Relaxed point defects in Bi2Se3O10 (C2/c)

Each is one defect in a periodic cell, named by the atoms that it adds and removes. Nearby atoms may have rearranged, and its site needn't be the most stable one. Unless it was free, the lattice is the bulk crystal's, which may come from another functional.

Cr in place of one Bi atom (Bi11CrO60Se18, charge +1), loosely relaxed in r2SCAN:
90
Lattice="-4.8414 3.7838 -7.4423 3.1583 -7.5676 -7.4482 -7.9997 -11.3514 0.0059" pbc="T T T"
Cr -7.336 -13.299 -13.298
Se -2.318 -4.231 -13.225
O -4.507 -8.491 -13.098
O -8.76 -12.718 -12.847
Bi -5.645 -10.103 -12.158
O -5.94 -5.758 -12.021
O -6.283 -13.27 -11.922
O -2.457 -5.234 -11.842
O -6.452 -8.215 -11.189
O -8.174 -10.447 -11.099
Se -5.238 -6.923 -10.998
O -0.043 -6.821 -11.043
Se -5.493 -14.611 -10.909
Se -9.444 -11.547 -10.831
O -3.82 -9.663 -10.654
O -3.729 -2.053 -10.648
O -8.679 -12.847 -10.095
Bi -0.961 -5.01 -10.06
Bi -8.725 -8.371 -9.949
O -5.442 -3.748 -9.752
O -5.402 -11.472 -9.702
O -6.065 -14.176 -9.406
O -5.678 -6.444 -9.426
Se -4.054 -10.598 -9.293
O -9.915 -10.506 -9.287
Se -4.063 -2.944 -9.294
O -2.15 -6.654 -9.243
O -10.77 -7.666 -9.07
O -2.745 -11.539 -8.929
O -2.823 -3.958 -8.873
Bi -7.098 -5.002 -8.603
Bi 0.806 -8.645 -8.508
Bi -7.252 -12.477 -8.331
O -7.492 -9.476 -8.318
O 0.394 -5.587 -8.239
O -7.555 -1.699 -8.226
O -4.408 -17.1 -8.124
O -7.941 -7.021 -7.951
O -4.283 -9.693 -7.926
O -4.316 -2.057 -7.923
Se -2.79 -7.04 -7.696
Se -2.733 0.356 -7.71
Se -2.829 -14.486 -7.63
O -0.075 -3.064 -7.554
O -0.11 -10.552 -7.531
O -1.608 -0.939 -7.4
O -1.661 -8.338 -7.328
Se -6.986 -15.758 -7.188
Se -6.93 -8.274 -7.23
Se -6.984 -0.484 -7.172
O -5.402 2.24 -7.087
O -9.839 -4.631 -7.042
O -5.354 -13.092 -6.852
O -5.443 -5.527 -6.909
O -10.111 -9.804 -6.745
O -2.184 -13.368 -6.559
O -2.165 -5.867 -6.626
Bi -2.394 -10.199 -6.352
O -10.661 -7.212 -6.29
Bi -2.451 -2.762 -6.277
O 0.879 -7.581 -6.099
O -6.963 -11.289 -5.969
O -7.086 -3.806 -5.874
O -7.779 -8.509 -5.779
O 0.317 -4.754 -5.664
Se -5.645 -12.203 -5.476
Se -5.713 -4.664 -5.512
O -3.51 -0.957 -5.528
O -3.626 -8.554 -5.449
O -4.342 -11.271 -5.059
O -4.421 -3.701 -5.127
Bi -0.777 -6.513 -4.92
Bi -8.834 -10.241 -4.797
O -1.149 -2.104 -4.56
O -5.9 -5.63 -4.187
O -5.987 -13.086 -4.141
Se -4.283 -0.586 -4.02
Se -4.284 -8.243 -3.913
O -9.706 -8.332 -3.808
O -1.73 -4.591 -3.846
O -3.192 -6.943 -3.475
O -7.02 -9.621 -3.357
Se -0.615 -3.288 -3.446
O -3.739 -1.765 -2.954
O -3.607 -9.463 -2.892
Bi -3.916 -4.99 -2.625
O -8.563 -11.43 -2.393
O -1.322 -2.87 -1.954
Se -7.242 -10.501 -1.94
O -5.148 -6.733 -1.615

Cr in place of one Bi atom (Bi11CrO60Se18, charge -1, atomic moments summing to 1.8 μB), loosely relaxed in r2SCAN:
90
Lattice="-4.8414 3.7838 -7.4423 3.1583 -7.5676 -7.4482 -7.9997 -11.3514 0.0059" pbc="T T T"
Cr -7.388 -13.499 -13.446
Se -2.437 -4.099 -13.177
O -4.486 -8.497 -13.11
O -8.75 -12.345 -12.875
Bi -5.681 -10.169 -12.264
O -6.12 -13.344 -12.058
O -6.069 -5.804 -11.973
O -2.348 -5.153 -11.83
Se -9.25 -11.853 -11.292
O -6.505 -8.308 -11.285
Se -5.479 -14.542 -10.97
O -8.052 -10.604 -11.041
O -0.005 -6.819 -11.043
Se -5.4 -6.983 -10.946
O -3.815 -9.643 -10.648
O -3.827 -2.122 -10.649
O -8.6 -13.099 -10.323
Bi -0.84 -4.955 -10.091
Bi -8.866 -8.722 -9.955
O -5.414 -11.463 -9.724
O -5.429 -3.911 -9.687
O -6.134 -14.152 -9.452
O -6.015 -6.608 -9.399
Se -4.084 -10.574 -9.303
O -2.051 -6.618 -9.257
Se -4.094 -3.017 -9.275
O -9.951 -10.499 -9.193
O -10.866 -7.879 -9.025
O -2.778 -11.511 -8.896
O -2.783 -3.952 -8.889
Bi -7.327 -12.521 -8.498
Bi -7.293 -5.023 -8.517
Bi 0.766 -8.602 -8.445
O -7.506 -9.403 -8.274
O -7.485 -1.646 -8.261
O 0.495 -5.59 -8.222
O -4.127 -17.134 -7.921
O -4.342 -9.673 -7.936
O -4.348 -2.121 -7.911
Se -2.715 -14.552 -7.673
Se -2.759 -6.986 -7.74
O -8.102 -6.935 -7.692
Se -2.685 0.43 -7.696
O -0.096 -10.537 -7.531
O -0.073 -3.083 -7.543
O -1.653 -0.982 -7.46
O -1.719 -8.341 -7.368
Se -6.935 -15.735 -7.172
Se -6.962 -8.18 -7.198
Se -6.957 -0.456 -7.157
O -9.71 -4.538 -7.103
O -5.405 2.412 -7.059
O -5.363 -13.063 -6.983
O -5.454 -5.567 -6.868
O -2.115 -5.841 -6.652
O -2.16 -13.356 -6.585
O -9.975 -9.86 -6.615
Bi -2.494 -10.191 -6.341
Bi -2.424 -2.722 -6.282
O -10.949 -7.461 -6.062
O -7.006 -11.357 -5.969
O 0.682 -7.752 -5.989
O -6.991 -3.689 -5.97
O -7.619 -8.558 -5.676
Se -5.638 -12.218 -5.584
O 0.417 -4.802 -5.647
O -3.678 -8.513 -5.471
Se -5.697 -4.624 -5.527
O -3.55 -0.976 -5.505
O -4.365 -11.243 -5.168
O -4.36 -3.725 -5.144
Bi -0.839 -6.467 -4.856
Bi -8.788 -10.227 -4.724
O -1.097 -2.026 -4.555
O -5.854 -13.171 -4.255
O -5.971 -5.487 -4.146
Se -4.275 -0.572 -3.995
Se -4.338 -8.103 -3.948
O -9.647 -8.355 -3.777
O -1.714 -4.481 -3.845
O -3.226 -6.778 -3.624
Se -0.575 -3.21 -3.432
O -6.894 -9.62 -3.195
O -3.72 -9.294 -2.885
O -3.739 -1.754 -2.929
Bi -3.951 -4.909 -2.596
O -8.632 -11.229 -2.212
O -1.245 -2.757 -1.935
Se -7.176 -10.511 -1.813
O -4.996 -6.689 -1.656

Cr in place of one Bi atom (Bi11CrO60Se18, charge -3), loosely relaxed in r2SCAN:
90
Lattice="-4.8414 3.7838 -7.4423 3.1583 -7.5676 -7.4482 -7.9997 -11.3514 0.0059" pbc="T T T"
O -4.353 -8.684 -13.156
Se -2.307 -4.124 -13.212
O -7.723 -12.004 -12.834
Bi -5.783 -10.222 -12.389
O -6.089 -5.563 -11.935
O -2.179 -5.215 -11.906
O -5.925 -13.543 -11.736
Se -8.854 -11.832 -11.538
O -6.689 -8.008 -11.413
O -0.004 -6.915 -11.005
O -8.058 -10.429 -10.942
Se -5.306 -14.771 -10.781
Se -5.601 -6.812 -10.829
O -3.833 -9.705 -10.67
O -3.775 -2.095 -10.646
O -8.479 -13.043 -10.401
Bi -0.788 -5.031 -10.051
Bi -8.978 -8.588 -9.933
O -5.425 -3.86 -9.739
O -5.458 -11.423 -9.526
O -5.946 -14.294 -9.267
Se -4.087 -10.533 -9.265
O -6.3 -6.491 -9.314
Se -4.073 -3.021 -9.299
O -9.958 -10.427 -9.167
O -2.083 -6.654 -9.242
O -10.909 -7.819 -8.855
O -2.783 -3.991 -8.942
O -2.789 -11.472 -8.849
Bi -7.272 -12.667 -8.484
Bi 0.78 -8.712 -8.431
Bi -7.436 -4.679 -8.307
O -7.51 -1.766 -8.31
O -7.613 -9.073 -8.188
O 0.463 -5.761 -8.216
O -4.571 -17.155 -8.137
O -4.273 -9.538 -7.953
Se -2.834 -14.615 -7.857
O -4.315 -2.156 -7.907
Se -2.735 -6.988 -7.689
O -9.859 -4.734 -7.74
O -0.092 -3.254 -7.659
Se -2.69 0.419 -7.706
O -0.065 -10.605 -7.475
O -1.619 -0.929 -7.413
O -1.657 -8.302 -7.27
O -8.214 -6.629 -7.331
Se 1.072 -4.516 -7.223
Se -6.942 -0.595 -7.235
O -5.299 2.434 -7.133
Se -7.056 -7.953 -7.037
O -5.605 -5.005 -6.923
O -2.091 -13.483 -6.791
O -5.497 -13.286 -6.791
O -2.07 -5.813 -6.651
O -10.134 -9.816 -6.561
Bi -2.472 -10.158 -6.236
O -10.659 -6.984 -6.211
Bi -2.476 -2.839 -6.247
Cr -9.674 -5.794 -6.139
O -8.01 -4.258 -6.068
O -7.003 -11.317 -6.049
O 0.823 -7.761 -5.956
O 0.469 -4.881 -5.671
O -7.698 -8.53 -5.58
Se -5.721 -12.235 -5.53
O -3.792 -8.547 -5.538
Se -5.8 -4.077 -5.492
O -3.626 -1.075 -5.468
O -4.373 -11.34 -5.227
O -4.034 -3.962 -5.067
Bi -8.87 -10.321 -4.752
Bi -0.817 -6.545 -4.824
O -1.12 -2.101 -4.564
O -5.988 -5.195 -4.197
O -6.004 -13.018 -4.105
Se -4.42 -8.123 -3.986
Se -4.324 -0.626 -3.962
O -1.606 -4.564 -3.872
O -3.29 -6.794 -3.69
O -9.62 -8.516 -3.629
Se -0.544 -3.259 -3.435
O -6.912 -9.841 -3.305
O -3.827 -9.297 -2.955
O -3.813 -1.811 -2.882
Bi -4.125 -4.885 -2.844
O -0.625 -0.158 -2.385
O -1.284 -2.869 -1.951
Se -7.3 -10.609 -1.874
O -5.345 -6.612 -1.914

Cr in place of one Bi atom (Bi11CrO60Se18, charge -2, atomic moments summing to 0.9 μB), loosely relaxed in r2SCAN:
90
Lattice="-4.8414 3.7838 -7.4423 3.1583 -7.5676 -7.4482 -7.9997 -11.3514 0.0059" pbc="T T T"
O -4.289 -8.732 -13.173
Se -2.283 -4.22 -13.206
O -7.718 -12.03 -12.862
Bi -5.759 -10.176 -12.368
O -6.088 -5.546 -11.941
O -2.28 -5.265 -11.856
O -5.798 -13.495 -11.81
Se -8.857 -11.833 -11.544
O -6.646 -8.005 -11.449
O -8.069 -10.411 -11.014
O -0.003 -6.89 -11.009
Se -5.325 -14.777 -10.806
Se -5.582 -6.79 -10.847
O -3.844 -9.7 -10.665
O -3.767 -2.088 -10.633
O -8.426 -13.023 -10.428
Bi -0.843 -5.03 -10.039
Bi -9.007 -8.571 -9.947
O -5.415 -3.87 -9.734
O -5.485 -11.401 -9.533
O -5.974 -14.268 -9.316
Se -4.101 -10.53 -9.258
O -6.308 -6.492 -9.332
Se -4.073 -3.009 -9.287
O -9.93 -10.434 -9.181
O -2.101 -6.657 -9.236
O -2.81 -11.481 -8.853
O -2.783 -3.972 -8.91
O -10.886 -7.8 -8.824
Bi -7.276 -12.646 -8.455
Bi 0.776 -8.741 -8.423
Bi -7.372 -4.666 -8.364
O -7.514 -1.797 -8.328
O -7.657 -9.046 -8.189
O 0.439 -5.743 -8.23
O -4.61 -17.242 -8.037
O -4.288 -9.54 -7.94
O -4.331 -2.146 -7.899
Se -2.858 -14.589 -7.847
O -9.939 -4.763 -7.756
Se -2.744 -6.993 -7.678
O -0.097 -3.235 -7.659
Se -2.683 0.418 -7.724
O -0.081 -10.648 -7.48
O -1.615 -0.935 -7.44
O -1.662 -8.305 -7.266
O -8.176 -6.581 -7.307
Se -6.931 -0.613 -7.262
Se 1.062 -4.508 -7.236
O -5.332 2.285 -7.091
Se -7.068 -7.954 -7.035
O -5.594 -4.993 -6.937
O -2.102 -13.482 -6.781
O -5.504 -13.278 -6.783
O -10.127 -9.827 -6.568
O -2.08 -5.816 -6.642
Bi -2.451 -2.816 -6.261
Bi -2.49 -10.151 -6.238
O -10.465 -6.984 -6.184
Cr -9.605 -5.677 -6.136
O -8.148 -4.3 -6.102
O -7.026 -11.324 -6.044
O 0.874 -7.707 -5.988
O 0.461 -4.861 -5.679
O -7.689 -8.536 -5.574
Se -5.736 -12.23 -5.52
O -3.793 -8.537 -5.52
Se -5.756 -4.116 -5.47
O -3.575 -1.045 -5.474
O -4.395 -11.328 -5.209
O -4.045 -3.912 -5.067
Bi -0.799 -6.54 -4.844
Bi -8.899 -10.314 -4.745
O -1.113 -2.106 -4.564
O -5.926 -5.282 -4.228
O -6.023 -13.007 -4.09
Se -4.419 -8.12 -3.967
Se -4.301 -0.619 -3.974
O -1.618 -4.579 -3.886
O -9.669 -8.457 -3.703
O -3.273 -6.808 -3.646
Se -0.557 -3.275 -3.437
O -6.965 -9.794 -3.227
O -3.829 -9.301 -2.935
O -3.793 -1.799 -2.888
Bi -4.096 -4.901 -2.808
O -0.609 -0.209 -2.355
O -1.321 -2.902 -1.96
O -5.366 -6.606 -1.899
Se -7.32 -10.626 -1.825

Cr in place of one Bi atom (Bi11CrO60Se18, atomic moments summing to 2.7 μB), loosely relaxed in r2SCAN:
90
Lattice="-4.8414 3.7838 -7.4423 3.1583 -7.5676 -7.4482 -7.9997 -11.3514 0.0059" pbc="T T T"
Cr -7.952 -13.427 -13.63
O -4.413 -8.63 -13.173
Se -2.29 -4.486 -13.139
O -8.836 -15.048 -12.906
O -9.197 -12.283 -12.832
Bi -5.747 -10.224 -12.349
O -6.603 -13.47 -12.22
O -5.82 -5.885 -12.101
O -2.503 -5.322 -11.728
O -6.428 -8.327 -11.295
Se -9.449 -11.694 -11.235
Se -5.753 -14.453 -11.119
O -8.169 -10.497 -11.111
Se -5.22 -7.075 -11.031
O 0.034 -6.89 -10.919
O -3.782 -9.814 -10.767
O -3.782 -2.002 -10.64
O -8.784 -12.904 -10.239
Bi -0.768 -4.95 -10.022
Bi -8.825 -8.608 -9.928
O -5.424 -11.56 -9.763
O -5.324 -3.855 -9.749
O -6.448 -14.173 -9.579
O -5.721 -6.579 -9.476
Se -4.053 -10.697 -9.395
Se -4.015 -2.94 -9.296
O -2.053 -6.591 -9.208
O -10.064 -10.287 -9.103
O -2.791 -11.705 -9.012
O -2.691 -3.842 -8.889
O -10.637 -7.481 -8.719
Bi 0.758 -8.732 -8.579
Bi -7.059 -5.073 -8.614
Bi -7.389 -12.434 -8.519
O -7.499 -9.484 -8.28
O -7.399 -1.739 -8.316
O 0.434 -5.508 -8.203
O -4.226 -9.755 -8.043
O -4.309 -2.072 -7.916
O -4.324 -17.091 -7.811
O -7.913 -7.003 -7.844
Se -2.773 -14.392 -7.707
Se -2.685 -7.054 -7.692
O -0.054 -10.625 -7.596
Se -2.739 0.543 -7.625
O -0.138 -2.993 -7.54
O -1.533 -8.348 -7.348
O -1.629 -0.811 -7.34
Se -6.982 -15.623 -7.17
Se -6.895 -8.274 -7.216
Se -6.894 -0.555 -7.21
O -5.321 -5.549 -6.972
O -5.365 2.064 -6.989
O -10.032 -4.4 -6.901
O -5.438 -13.125 -6.841
O -2.124 -13.197 -6.661
O -2.117 -5.867 -6.599
O -10.126 -9.708 -6.496
Bi -2.353 -10.269 -6.39
Bi -2.443 -2.664 -6.324
O -6.876 -11.136 -6.014
O 1.278 -7.27 -6.018
O -7.09 -3.975 -5.938
O -7.687 -8.496 -5.72
O 0.334 -4.659 -5.658
Se -5.652 -4.714 -5.569
Se -5.622 -12.121 -5.541
O -3.51 -8.564 -5.518
O -3.593 -0.962 -5.441
O -4.25 -11.259 -5.197
O -4.428 -3.672 -5.181
Bi -0.766 -6.41 -4.853
Bi -8.755 -10.202 -4.786
O -1.137 -2.048 -4.544
O -5.779 -5.704 -4.25
O -5.961 -12.869 -4.105
Se -4.168 -8.224 -3.983
O -1.65 -4.567 -3.866
Se -4.279 -0.577 -3.927
O -9.697 -8.428 -3.819
O -3.07 -6.895 -3.601
Se -0.528 -3.24 -3.492
O -6.924 -9.49 -3.073
O -3.513 -9.43 -2.966
O -3.736 -1.804 -2.869
Bi -3.927 -5.046 -2.625
O -8.437 -11.383 -2.128
O -1.194 -2.835 -1.975
Se -7.144 -10.432 -1.732
O -4.88 -6.808 -1.611

Cr in place of one Bi atom (Bi11CrO60Se18, charge +1), loosely relaxed in HSE06:
90
Lattice="-4.8414 3.7838 -7.4423 3.1583 -7.5676 -7.4482 -7.9997 -11.3514 0.0059" pbc="T T T"
Cr -7.345 -13.288 -13.3
Se -2.331 -4.251 -13.219
O -4.492 -8.499 -13.112
O -8.753 -12.738 -12.859
Bi -5.622 -10.081 -12.163
O -5.942 -5.781 -12.026
O -6.286 -13.288 -11.93
O -2.457 -5.238 -11.846
O -6.435 -8.211 -11.191
O -8.198 -10.432 -11.07
Se -5.244 -6.929 -11.008
O -0.06 -6.819 -11.049
Se -5.51 -14.591 -10.921
Se -9.457 -11.518 -10.79
O -3.835 -9.659 -10.64
O -3.736 -2.06 -10.642
O -8.688 -12.808 -10.073
Bi -0.975 -5.032 -10.055
Bi -8.732 -8.375 -9.95
O -5.399 -11.457 -9.681
O -5.434 -3.744 -9.721
O -6.092 -14.162 -9.432
O -5.692 -6.445 -9.449
Se -4.056 -10.593 -9.293
O -9.936 -10.51 -9.274
Se -4.059 -2.945 -9.297
O -2.148 -6.653 -9.222
O -10.776 -7.661 -9.097
O -2.759 -11.532 -8.953
O -2.833 -3.956 -8.891
Bi -7.083 -5.011 -8.613
Bi 0.83 -8.682 -8.509
Bi -7.238 -12.507 -8.329
O -7.502 -9.446 -8.328
O -4.389 -17.077 -8.174
O 0.392 -5.56 -8.242
O -7.557 -1.685 -8.226
O -4.268 -9.688 -7.939
O -7.93 -7.009 -7.948
O -4.291 -2.049 -7.944
Se -2.78 -7.043 -7.686
Se -2.732 0.355 -7.695
Se -2.814 -14.506 -7.621
O -0.096 -10.56 -7.528
O -0.06 -3.065 -7.537
O -1.623 -0.925 -7.387
O -1.677 -8.34 -7.333
Se -6.986 -15.752 -7.195
Se -6.939 -8.259 -7.249
Se -6.986 -0.483 -7.176
O -5.418 2.224 -7.066
O -9.849 -4.632 -7.047
O -5.458 -5.527 -6.899
O -5.372 -13.113 -6.83
O -10.108 -9.811 -6.747
O -2.175 -13.402 -6.555
O -2.145 -5.889 -6.625
Bi -2.412 -10.172 -6.343
O -10.661 -7.181 -6.314
Bi -2.48 -2.728 -6.267
O 0.886 -7.585 -6.076
O -6.957 -11.303 -5.952
O -7.768 -8.502 -5.799
O -7.079 -3.816 -5.843
O 0.339 -4.766 -5.678
Se -5.651 -12.213 -5.474
Se -5.713 -4.672 -5.511
O -3.533 -0.959 -5.51
O -3.626 -8.557 -5.432
O -4.351 -11.292 -5.079
O -4.428 -3.718 -5.144
Bi -0.751 -6.491 -4.923
Bi -8.806 -10.205 -4.816
O -1.167 -2.133 -4.56
O -5.883 -5.644 -4.204
O -5.98 -13.086 -4.143
Se -4.28 -0.579 -4.005
Se -4.275 -8.241 -3.905
O -9.691 -8.315 -3.825
O -1.719 -4.596 -3.834
O -3.202 -6.95 -3.471
Se -0.624 -3.3 -3.456
O -7.016 -9.645 -3.373
O -3.606 -9.448 -2.894
O -3.724 -1.739 -2.946
Bi -3.933 -5.029 -2.607
O -8.554 -11.425 -2.375
Se -7.24 -10.503 -1.958
O -1.305 -2.868 -1.967
O -5.141 -6.736 -1.599

Cr in place of one Bi atom (Bi11CrO60Se18, atomic moments summing to 2.7 μB), loosely relaxed in HSE06:
90
Lattice="-4.8414 3.7838 -7.4423 3.1583 -7.5676 -7.4482 -7.9997 -11.3514 0.0059" pbc="T T T"
Cr -7.959 -13.421 -13.614
O -4.403 -8.623 -13.19
Se -2.292 -4.49 -13.145
O -8.859 -15.041 -12.932
O -9.162 -12.267 -12.804
Bi -5.712 -10.195 -12.355
O -6.614 -13.492 -12.222
O -5.833 -5.906 -12.103
O -2.493 -5.325 -11.746
O -6.409 -8.329 -11.295
Se -9.44 -11.692 -11.225
Se -5.761 -14.452 -11.129
O -8.182 -10.498 -11.095
Se -5.231 -7.078 -11.038
O 0.018 -6.889 -10.929
O -3.792 -9.809 -10.754
O -3.787 -2.002 -10.637
O -8.775 -12.887 -10.231
Bi -0.784 -4.982 -10.014
Bi -8.846 -8.638 -9.922
O -5.42 -11.534 -9.737
O -5.314 -3.844 -9.727
O -6.437 -14.161 -9.595
O -5.74 -6.584 -9.499
Se -4.051 -10.688 -9.391
Se -4.01 -2.937 -9.304
O -2.045 -6.597 -9.185
O -10.07 -10.29 -9.086
O -2.799 -11.692 -9.029
O -2.696 -3.837 -8.918
O -10.643 -7.486 -8.74
Bi 0.772 -8.764 -8.587
Bi -7.05 -5.092 -8.626
Bi -7.373 -12.465 -8.531
O -7.505 -9.456 -8.276
O -7.41 -1.725 -8.319
O 0.437 -5.486 -8.206
O -4.202 -9.746 -8.053
O -4.282 -2.06 -7.939
O -4.308 -17.099 -7.801
O -7.901 -6.989 -7.827
Se -2.771 -14.417 -7.696
Se -2.672 -7.061 -7.679
O -0.033 -10.629 -7.594
Se -2.727 0.54 -7.613
O -0.123 -2.996 -7.539
O -1.543 -8.35 -7.347
O -1.637 -0.802 -7.338
Se -6.985 -15.619 -7.176
Se -6.905 -8.259 -7.221
Se -6.897 -0.556 -7.222
O -5.334 -5.558 -6.961
O -5.375 2.065 -6.983
O -10.044 -4.425 -6.916
O -5.457 -13.126 -6.825
O -2.124 -13.235 -6.658
O -2.098 -5.89 -6.597
O -10.117 -9.724 -6.489
Bi -2.374 -10.238 -6.38
Bi -2.47 -2.635 -6.322
O -6.865 -11.136 -5.987
O 1.286 -7.281 -6.006
O -7.078 -3.976 -5.918
O -7.687 -8.498 -5.731
O 0.344 -4.663 -5.672
Se -5.652 -4.718 -5.574
Se -5.621 -12.121 -5.541
O -3.526 -8.57 -5.506
O -3.602 -0.961 -5.43
O -4.249 -11.277 -5.221
O -4.432 -3.684 -5.209
Bi -0.746 -6.384 -4.856
Bi -8.74 -10.167 -4.787
O -1.151 -2.07 -4.558
O -5.771 -5.7 -4.264
O -5.948 -12.869 -4.115
Se -4.176 -8.221 -3.98
O -1.632 -4.567 -3.867
Se -4.273 -0.569 -3.921
O -9.697 -8.414 -3.824
O -3.098 -6.899 -3.61
Se -0.538 -3.244 -3.51
O -6.938 -9.486 -3.04
O -3.528 -9.409 -2.964
O -3.728 -1.778 -2.87
Bi -3.952 -5.081 -2.618
O -8.429 -11.375 -2.095
O -1.197 -2.83 -2.005
Se -7.143 -10.432 -1.717
O -4.9 -6.809 -1.607

Cr in place of one Bi atom (Bi11CrO60Se18, charge -1, atomic moments summing to 1.8 μB), loosely relaxed in HSE06:
90
Lattice="-4.8414 3.7838 -7.4423 3.1583 -7.5676 -7.4482 -7.9997 -11.3514 0.0059" pbc="T T T"
Cr -7.388 -13.48 -13.435
Se -2.447 -4.132 -13.171
O -4.479 -8.503 -13.13
O -8.746 -12.335 -12.848
Bi -5.664 -10.146 -12.274
O -6.116 -13.351 -12.046
O -6.071 -5.83 -11.973
O -2.354 -5.176 -11.839
Se -9.247 -11.855 -11.286
O -6.484 -8.311 -11.276
O -0.021 -6.82 -11.052
Se -5.477 -14.535 -10.976
O -8.072 -10.608 -11.034
Se -5.404 -6.991 -10.949
O -3.827 -9.638 -10.634
O -3.838 -2.13 -10.647
O -8.595 -13.082 -10.315
Bi -0.862 -4.987 -10.085
Bi -8.891 -8.756 -9.956
O -5.416 -11.438 -9.696
O -5.422 -3.907 -9.67
O -6.115 -14.143 -9.463
O -6.014 -6.609 -9.413
Se -4.088 -10.561 -9.299
Se -4.092 -3.023 -9.286
O -9.972 -10.494 -9.172
O -2.056 -6.622 -9.239
O -10.86 -7.857 -9.05
O -2.793 -11.495 -8.911
O -2.791 -3.953 -8.919
Bi -7.311 -12.548 -8.508
Bi 0.793 -8.642 -8.461
Bi -7.267 -5.043 -8.522
O -7.524 -9.377 -8.271
O -7.5 -1.637 -8.263
O 0.485 -5.568 -8.232
O -4.119 -17.12 -7.965
O -4.328 -9.659 -7.944
O -4.326 -2.126 -7.933
Se -2.753 -6.993 -7.729
O -8.076 -6.921 -7.675
Se -2.684 0.427 -7.682
Se -2.717 -14.563 -7.649
O -0.08 -10.545 -7.534
O -0.06 -3.086 -7.542
O -1.729 -8.338 -7.366
O -1.661 -0.967 -7.448
Se -6.942 -15.732 -7.187
Se -6.969 -8.171 -7.208
Se -6.963 -0.462 -7.17
O -9.715 -4.524 -7.098
O -5.384 -13.068 -6.963
O -5.425 2.384 -7.04
O -5.462 -5.573 -6.851
O -2.11 -5.859 -6.653
O -2.157 -13.372 -6.578
O -9.985 -9.868 -6.605
Bi -2.513 -10.16 -6.328
Bi -2.447 -2.692 -6.28
O -10.924 -7.416 -6.116
O 0.701 -7.741 -5.962
O -7.001 -11.357 -5.946
O -6.976 -3.699 -5.942
O -7.618 -8.552 -5.694
O 0.421 -4.809 -5.672
Se -5.643 -12.214 -5.583
Se -5.692 -4.633 -5.522
O -3.567 -0.981 -5.492
O -3.678 -8.513 -5.447
O -4.374 -11.248 -5.193
O -4.357 -3.75 -5.157
Bi -0.819 -6.441 -4.863
Bi -8.769 -10.191 -4.74
O -1.114 -2.052 -4.562
O -5.843 -13.161 -4.262
O -5.96 -5.497 -4.155
Se -4.272 -0.566 -3.988
Se -4.331 -8.105 -3.931
O -9.638 -8.333 -3.792
O -1.695 -4.488 -3.835
O -3.246 -6.784 -3.615
Se -0.581 -3.219 -3.447
O -6.895 -9.635 -3.21
O -3.71 -9.276 -2.875
O -3.726 -1.73 -2.927
Bi -3.987 -4.948 -2.578
O -8.614 -11.232 -2.201
O -1.232 -2.755 -1.957
Se -7.172 -10.509 -1.832
O -5.031 -6.687 -1.64

Cr in place of one Bi atom (Bi11CrO60Se18, charge -2, atomic moments summing to 0.9 μB), relaxed in HSE06:
90
Lattice="-4.8414 3.7838 -7.4423 3.1583 -7.5676 -7.4482 -7.9997 -11.3514 0.0059" pbc="T T T"
O -4.3 -8.746 -13.208
Se -2.287 -4.24 -13.205
O -7.722 -12.046 -12.847
Bi -5.75 -10.165 -12.385
O -6.092 -5.575 -11.94
O -2.28 -5.271 -11.863
O -5.806 -13.5 -11.802
Se -8.849 -11.848 -11.541
O -6.642 -8.01 -11.434
O -8.086 -10.432 -11.007
O -0.018 -6.888 -11.022
Se -5.591 -6.803 -10.851
Se -5.332 -14.768 -10.807
O -3.863 -9.699 -10.654
O -3.775 -2.101 -10.632
O -8.422 -13.016 -10.419
Bi -0.864 -5.058 -10.034
Bi -9.033 -8.613 -9.947
O -5.411 -3.861 -9.716
O -5.48 -11.394 -9.51
O -5.975 -14.262 -9.327
Se -4.105 -10.529 -9.261
O -6.301 -6.486 -9.343
Se -4.07 -3.015 -9.296
O -9.956 -10.433 -9.157
O -2.098 -6.665 -9.214
O -2.822 -11.475 -8.879
O -10.893 -7.78 -8.856
O -2.789 -3.973 -8.937
Bi -7.254 -12.66 -8.467
Bi 0.8 -8.774 -8.43
Bi -7.346 -4.695 -8.367
O -7.531 -1.781 -8.339
O -7.674 -9.02 -8.186
O 0.436 -5.711 -8.231
O -4.597 -17.23 -8.051
O -4.28 -9.546 -7.954
O -4.312 -2.145 -7.924
Se -2.851 -14.604 -7.843
Se -2.739 -7.009 -7.668
O -9.942 -4.751 -7.748
Se -2.684 0.42 -7.702
O -0.08 -3.224 -7.644
O -0.061 -10.659 -7.486
O -1.62 -0.914 -7.418
O -1.677 -8.316 -7.267
O -8.146 -6.57 -7.292
Se -6.935 -0.619 -7.278
Se 1.054 -4.495 -7.24
O -5.349 2.265 -7.074
Se -7.068 -7.945 -7.047
O -5.597 -5.006 -6.916
O -2.109 -13.508 -6.781
O -5.521 -13.271 -6.78
O -10.127 -9.827 -6.562
O -2.075 -5.848 -6.637
Bi -2.465 -2.777 -6.261
Bi -2.512 -10.126 -6.222
O -10.418 -6.956 -6.21
Cr -9.594 -5.649 -6.123
O -8.151 -4.295 -6.094
O -7.022 -11.328 -6.019
O 0.894 -7.7 -5.971
O 0.455 -4.858 -5.695
O -7.682 -8.522 -5.589
Se -5.74 -12.232 -5.523
O -3.81 -8.541 -5.502
Se -5.731 -4.126 -5.466
O -3.59 -1.048 -5.461
O -4.405 -11.34 -5.23
O -4.049 -3.908 -5.089
Bi -0.773 -6.512 -4.857
Bi -8.876 -10.27 -4.754
O -1.125 -2.134 -4.563
O -5.909 -5.284 -4.241
O -6.015 -13.018 -4.11
Se -4.423 -8.112 -3.958
Se -4.295 -0.613 -3.966
O -1.598 -4.59 -3.87
O -9.657 -8.44 -3.701
O -3.292 -6.81 -3.653
Se -0.56 -3.285 -3.446
O -6.981 -9.787 -3.223
O -3.832 -9.274 -2.927
O -3.782 -1.774 -2.884
Bi -4.117 -4.931 -2.802
O -0.606 -0.193 -2.339
O -1.306 -2.899 -1.977
O -5.363 -6.606 -1.882
Se -7.325 -10.615 -1.831
